Relaxed structures: Fr2MoOI5

A uniaxial stress strained Fr2MoOI5 along [110]. Positive strain is tensile. Indices refer to the conventional cell of the ordered crystal (I4mm). The atoms and the rest of the lattice relaxed, so that the only stress is the imposed one.

Fr2MoOI5 (I4mm), spin-polarized, not the ground state, relaxed in r2SCANh:
{"group": "I4mm", "cell": {"a": 8.268, "c": 11.64}, "sites": [["Fr", "4b", 0, 0.5, 0.4967], ["I", "2a", 0, 0, 0.4874], ["I", "8c", 0.2371, 0.2371, 0.2457], ["Mo", "2a", 0, 0, 0.225], ["O", "2a", 0, 0, 0.0826]]}

Fr2MoOI5 (I4mm), -1.5% uniaxial strain along [110], spin-polarized, not the ground state, relaxed in HSE06:
{"group": "Fmm2", "cell": {"a": 11.639, "b": 11.856, "c": 11.824}, "sites": [["Fr", "8b", 0.25, 0.25, 0.0033], ["I", "4a", 0, 0, 0.5172], ["I", "8c", 0, 0.2332, 0.7543], ["I", "8d", 0.2371, 0, 0.7535], ["Mo", "4a", 0, 0, 0.7748], ["O", "4a", 0, 0, 0.9145]]}

Fr2MoOI5 (I4mm), -1.5% uniaxial strain along [110], spin-polarized, not the ground state, relaxed in PBEsol:
{"group": "Fmm2", "cell": {"a": 11.204, "b": 11.425, "c": 11.443}, "sites": [["Fr", "8b", 0.25, 0.25, 0.4977], ["I", "4a", 0, 0, 0.4886], ["I", "8c", 0, 0.2398, 0.2468], ["I", "8d", 0.2438, 0, 0.2475], ["Mo", "4a", 0, 0, 0.2226], ["O", "4a", 0, 0, 0.076]]}

Fr2MoOI5 (I4mm), -1.5% uniaxial strain along [110], spin-polarized, not the ground state, relaxed in r2SCAN:
{"group": "Fmm2", "cell": {"a": 11.53, "b": 11.745, "c": 11.718}, "sites": [["Fr", "8b", 0.25, 0.25, 0.003], ["I", "4a", 0, 0, 0.5135], ["I", "8c", 0, 0.2364, 0.7543], ["I", "8d", 0.2403, 0, 0.7535], ["Mo", "4a", 0, 0, 0.7755], ["O", "4a", 0, 0, 0.918]]}

Fr2MoOI5 (I4mm), -1.5% uniaxial strain along [110], spin-polarized, not the ground state, relaxed in r2SCANh:
{"group": "Fmm2", "cell": {"a": 11.518, "b": 11.743, "c": 11.705}, "sites": [["Fr", "8b", 0.25, 0.25, 0.0033], ["I", "4a", 0, 0, 0.5137], ["I", "8c", 0, 0.2361, 0.7545], ["I", "8d", 0.2401, 0, 0.7537], ["Mo", "4a", 0, 0, 0.7752], ["O", "4a", 0, 0, 0.917]]}

Fr2MoOI5 (I4mm), -3% uniaxial strain along [110], spin-polarized, not the ground state, relaxed in HSE06:
{"group": "Fmm2", "cell": {"a": 11.461, "b": 11.902, "c": 11.904}, "sites": [["Fr", "8b", 0.25, 0.25, 0.4968], ["I", "4a", 0, 0, 0.4815], ["I", "8c", 0, 0.2323, 0.2454], ["I", "8d", 0.2403, 0, 0.2471], ["Mo", "4a", 0, 0, 0.2249], ["O", "4a", 0, 0, 0.0861]]}

Fr2MoOI5 (I4mm), -3% uniaxial strain along [110], spin-polarized, not the ground state, relaxed in PBEsol:
{"group": "Fmm2", "cell": {"a": 11.034, "b": 11.486, "c": 11.514}, "sites": [["Fr", "8b", 0.25, 0.25, 0.4978], ["I", "4a", 0, 0, 0.4874], ["I", "8c", 0, 0.2386, 0.2465], ["I", "8d", 0.247, 0, 0.2482], ["Mo", "4a", 0, 0, 0.2223], ["O", "4a", 0, 0, 0.0765]]}

Fr2MoOI5 (I4mm), -3% uniaxial strain along [110], spin-polarized, not the ground state, relaxed in r2SCAN:
{"group": "Fmm2", "cell": {"a": 11.354, "b": 11.802, "c": 11.799}, "sites": [["Fr", "8b", 0.25, 0.25, 0.0031], ["I", "4a", 0, 0, 0.5144], ["I", "8c", 0, 0.2355, 0.7547], ["I", "8d", 0.2435, 0, 0.753], ["Mo", "4a", 0, 0, 0.7756], ["O", "4a", 0, 0, 0.9172]]}

Fr2MoOI5 (I4mm), -3% uniaxial strain along [110], spin-polarized, not the ground state, relaxed in r2SCANh:
{"group": "Fmm2", "cell": {"a": 11.343, "b": 11.799, "c": 11.781}, "sites": [["Fr", "8b", 0.25, 0.25, 0.0032], ["I", "4a", 0, 0, 0.515], ["I", "8c", 0, 0.235, 0.7547], ["I", "8d", 0.2433, 0, 0.753], ["Mo", "4a", 0, 0, 0.7755], ["O", "4a", 0, 0, 0.9164]]}

Fr2MoOI5 (I4mm), -4.5% uniaxial strain along [110], spin-polarized, not the ground state, relaxed in HSE06:
{"group": "Fmm2", "cell": {"a": 11.284, "b": 11.97, "c": 11.981}, "sites": [["Fr", "8b", 0.25, 0.25, 0.4967], ["I", "4a", 0, 0, 0.4802], ["I", "8c", 0, 0.2311, 0.2452], ["I", "8d", 0.2436, 0, 0.2477], ["Mo", "4a", 0, 0, 0.2248], ["O", "4a", 0, 0, 0.0869]]}

Fr2MoOI5 (I4mm), -4.5% uniaxial strain along [110], spin-polarized, not the ground state, relaxed in PBEsol:
{"group": "Fmm2", "cell": {"a": 10.863, "b": 11.554, "c": 11.588}, "sites": [["Fr", "8b", 0.25, 0.25, 0.4978], ["I", "4a", 0, 0, 0.486], ["I", "8c", 0, 0.2372, 0.2464], ["I", "8d", 0.2497, 0, 0.7488], ["Mo", "4a", 0, 0, 0.2221], ["O", "4a", 0, 0, 0.0772]]}

Fr2MoOI5 (I4mm), -4.5% uniaxial strain along [110], spin-polarized, not the ground state, relaxed in r2SCAN:
{"group": "Fmm2", "cell": {"a": 11.178, "b": 11.868, "c": 11.881}, "sites": [["Fr", "8b", 0.25, 0.25, 0.4969], ["I", "4a", 0, 0, 0.4842], ["I", "8c", 0, 0.2342, 0.2451], ["I", "8d", 0.2468, 0, 0.2478], ["Mo", "4a", 0, 0, 0.224], ["O", "4a", 0, 0, 0.0835]]}

Fr2MoOI5 (I4mm), -4.5% uniaxial strain along [110], spin-polarized, not the ground state, relaxed in r2SCANh:
{"group": "Fmm2", "cell": {"a": 11.168, "b": 11.864, "c": 11.859}, "sites": [["Fr", "8b", 0.25, 0.25, 0.0033], ["I", "4a", 0, 0, 0.5163], ["I", "8c", 0, 0.2337, 0.7549], ["I", "8d", 0.2466, 0, 0.7523], ["Mo", "4a", 0, 0, 0.7758], ["O", "4a", 0, 0, 0.9157]]}

Fr2MoOI5 (I4mm), -4.5% uniaxial strain along [110], other dimensions held, spin-polarized, not the ground state, relaxed in HSE06:
{"group": "Fmm2", "cell": {"a": 11.284, "b": 11.816, "c": 11.753}, "sites": [["Fr", "8b", 0.25, 0.25, 0.0032], ["I", "4a", 0, 0, 0.5163], ["I", "8c", 0, 0.2337, 0.7545], ["I", "8d", 0.2435, 0, 0.7524], ["Mo", "4a", 0, 0, 0.7757], ["O", "4a", 0, 0, 0.9164]]}

Fr2MoOI5 (I4mm), -4.5% uniaxial strain along [110], other dimensions held, spin-polarized, not the ground state, relaxed in PBEsol:
{"group": "Fmm2", "cell": {"a": 10.863, "b": 11.375, "c": 11.383}, "sites": [["Fr", "8b", 0.25, 0.25, 0.498], ["I", "4a", 0, 0, 0.4893], ["I", "8c", 0, 0.2403, 0.2468], ["I", "8d", 0.25, 0, 0.7489], ["Mo", "4a", 0, 0, 0.2211], ["O", "4a", 0, 0, 0.0735]]}

Fr2MoOI5 (I4mm), -4.5% uniaxial strain along [110], other dimensions held, spin-polarized, not the ground state, relaxed in r2SCAN:
{"group": "Fmm2", "cell": {"a": 11.178, "b": 11.705, "c": 11.652}, "sites": [["Fr", "8b", 0.25, 0.25, 0.0029], ["I", "4a", 0, 0, 0.5124], ["I", "8c", 0, 0.2369, 0.7546], ["I", "8d", 0.2466, 0, 0.7523], ["Mo", "4a", 0, 0, 0.7767], ["O", "4a", 0, 0, 0.9201]]}

Fr2MoOI5 (I4mm), -4.5% uniaxial strain along [110], other dimensions held, spin-polarized, not the ground state, relaxed in r2SCANh:
{"group": "Fmm2", "cell": {"a": 11.168, "b": 11.694, "c": 11.64}, "sites": [["Fr", "8b", 0.25, 0.25, 0.0032], ["I", "4a", 0, 0, 0.5131], ["I", "8c", 0, 0.2366, 0.7546], ["I", "8d", 0.2464, 0, 0.7524], ["Mo", "4a", 0, 0, 0.7764], ["O", "4a", 0, 0, 0.9191]]}
